Relaxed point defects in Y2Si3O3N4 (P-421m)

Each is one defect in a periodic cell, named by the atoms that it adds and removes. Nearby atoms may have rearranged, and its site needn't be the most stable one. Unless it was free, the lattice is the bulk crystal's, which may come from another functional.

N in place of one O atom (N65O47Si48Y32, charge -1), relaxed in r2SCAN:
192
Lattice="7.592 7.592 -9.8049 7.592 -7.592 -9.8049 -7.592 7.592 -9.8049" pbc="T T T"
N 7.007 6.312 -25.525
Si 6.488 4.893 -24.779
Si 4.9 8.695 -24.245
O 3.799 7.593 -23.608
N 3.215 5.071 -23.494
N 6.325 8.174 -23.506
N 4.377 10.12 -23.505
O 8.595 2.806 -23.145
O 6.59 4.785 -23.145
Y 6.293 2.513 -22.072
Y 8.892 5.079 -22.072
Y 5.09 6.306 -22.04
Y 2.511 8.885 -22.04
O 2.797 6.592 -20.964
O 4.793 8.588 -20.978
N 8.172 1.272 -20.622
N 2.526 3.216 -20.628
N 10.115 3.21 -20.627
N 5.07 4.382 -20.627
N 7.013 6.319 -20.622
N 2.524 10.809 -20.622
O 7.592 3.796 -20.504
Si 1.104 2.693 -19.882
Si 8.694 2.693 -19.878
Si 6.491 4.898 -19.878
Si 1.103 10.287 -19.878
Si 3.798 3.799 -19.607
Si 11.387 3.793 -19.607
Si 0.003 7.593 -19.607
Si 4.899 1.1 -19.339
Si 12.496 1.107 -19.325
Si 2.689 6.484 -19.324
Si 4.897 8.692 -19.343
O 3.794 0.002 -18.711
O 11.389 -0.001 -18.709
O 3.797 7.592 -18.709
N 1.269 -0.6 -18.6
N 8.867 -0.582 -18.594
N 6.319 0.574 -18.592
N 13.914 0.572 -18.587
N 4.397 2.528 -18.601
N 11.96 2.525 -18.587
N 3.225 5.066 -18.587
N 1.271 7.02 -18.587
N 6.318 8.174 -18.594
N 4.378 10.114 -18.594
O 1.011 2.786 -18.255
O -1.01 4.806 -18.255
O 8.586 2.798 -18.244
O 6.599 4.794 -18.244
O 0.998 10.394 -18.244
O -0.997 12.382 -18.244
Y 6.3 2.504 -17.174
Y 8.886 5.088 -17.173
Y -1.291 10.095 -17.174
Y 1.293 12.681 -17.173
Y 5.086 -1.29 -17.142
Y 12.687 -1.28 -17.141
Y 2.505 1.292 -17.122
Y 10.109 1.298 -17.141
Y -1.259 2.537 -17.13
Y 1.26 5.054 -17.129
Y 5.076 6.293 -17.141
Y 2.498 8.871 -17.141
O 2.814 -1.019 -16.067
O 10.391 -0.998 -16.068
O 4.814 0.982 -16.068
O 12.376 0.987 -16.072
O 2.809 6.605 -16.071
O 4.794 8.589 -16.069
N 7.015 -1.277 -15.723
N 0.647 1.223 -15.713
N 8.168 1.27 -15.719
N 2.572 3.153 -15.715
N 10.108 3.211 -15.721
N -2.572 4.44 -15.714
N 5.076 4.382 -15.721
N 7.017 6.322 -15.719
N -0.644 6.368 -15.714
N 0.586 8.872 -15.721
N 2.526 10.812 -15.719
N -2.525 11.964 -15.719
N 0 3.795 -15.642
O 7.592 3.796 -15.603
O 0 11.388 -15.603
Si 6.493 -2.697 -14.976
Si 1.087 2.71 -14.996
Si 8.69 2.691 -14.975
Si -1.086 4.881 -14.996
Si 6.495 4.9 -14.974
Si 1.105 10.291 -14.974
Si 3.801 -3.796 -14.704
Si 11.384 -3.796 -14.704
Si 0.015 -0.009 -14.709
Si 7.593 -0.005 -14.704
Si 3.805 3.783 -14.709
Si -0.013 7.601 -14.709
Si 2.698 -1.109 -14.433
Si 10.29 -1.099 -14.434
Si 4.905 1.098 -14.433
Si 2.693 6.489 -14.44
Si -2.697 8.7 -14.433
Si 4.896 8.691 -14.434
O 3.787 0.009 -13.81
O -3.786 7.582 -13.81
O 3.795 7.59 -13.803
N 3.235 -2.523 -13.682
N 1.268 -0.62 -13.682
N 8.868 -0.58 -13.689
N 6.319 0.562 -13.682
N 4.415 2.528 -13.683
N -4.415 5.064 -13.683
N 3.215 5.064 -13.7
N 1.268 7.011 -13.7
N -1.268 8.211 -13.682
N 6.317 8.173 -13.689
N -3.234 10.115 -13.683
N 4.377 10.113 -13.689
O 8.587 -4.791 -13.343
O 6.598 -2.802 -13.343
O 1.027 2.771 -13.328
O 8.582 2.793 -13.34
O -1.026 4.821 -13.328
O 6.603 4.798 -13.34
Y 6.3 -5.089 -12.265
Y 8.886 -2.503 -12.264
Y 2.495 1.302 -12.253
Y -1.272 2.523 -12.31
Y 6.309 2.497 -12.267
Y 1.274 5.068 -12.31
Y 8.876 5.095 -12.267
Y -2.494 6.29 -12.252
Y 5.084 -1.288 -12.236
Y 5.082 6.299 -12.235
Y -5.083 8.88 -12.237
Y 2.503 8.877 -12.235
O 2.802 -0.996 -11.168
O 4.793 0.995 -11.168
O -4.792 6.597 -11.168
O 2.8 6.596 -11.173
O -2.801 8.588 -11.168
O 4.796 8.592 -11.159
N 8.173 -6.322 -10.823
N 5.067 -3.216 -10.823
N 7.012 -1.271 -10.823
N 0.582 1.272 -10.818
N 8.179 1.273 -10.822
N 2.524 3.215 -10.818
N -2.523 4.378 -10.818
N 5.069 4.375 -10.817
N -0.581 6.319 -10.818
N 7.006 6.318 -10.822
O 7.592 -3.796 -10.705
O 0 3.796 -10.705
O 7.592 3.796 -10.699
Si 6.489 -2.693 -10.077
Si 1.101 2.695 -10.076
Si -1.1 4.896 -10.076
Si 6.49 4.897 -10.073
Si 0.001 0.003 -9.803
Si -3.793 3.796 -9.803
Si 3.794 3.796 -9.803
Si 0 7.589 -9.803
Si 7.59 7.591 -9.802
Si 2.694 -1.1 -9.534
Si 4.897 1.102 -9.535
Si -4.896 6.489 -9.534
Si 2.696 6.492 -9.538
O 3.799 -0.003 -8.906
N 3.196 -2.528 -8.796
N 1.274 -0.574 -8.787
N 6.324 0.6 -8.795
N 4.371 2.523 -8.787
N -4.37 5.069 -8.787
N 3.214 5.07 -8.789
O 0.995 2.801 -8.441
O -0.994 4.79 -8.441
Y -1.291 2.504 -7.371
Y 1.293 5.087 -7.371
Y 5.089 -1.292 -7.317
Y 2.507 1.289 -7.337
O 2.779 -0.982 -6.262
O 4.779 1.018 -6.262
N 0.578 1.277 -5.918
N 2.519 3.219 -5.919
N -2.519 4.373 -5.918
O 0 3.796 -5.803
Si 1.1 2.697 -5.172
Si 3.787 -3.783 -4.904
Si 0.001 0.005 -4.899
Si 2.688 -1.099 -4.628
N 1.274 -0.561 -3.877
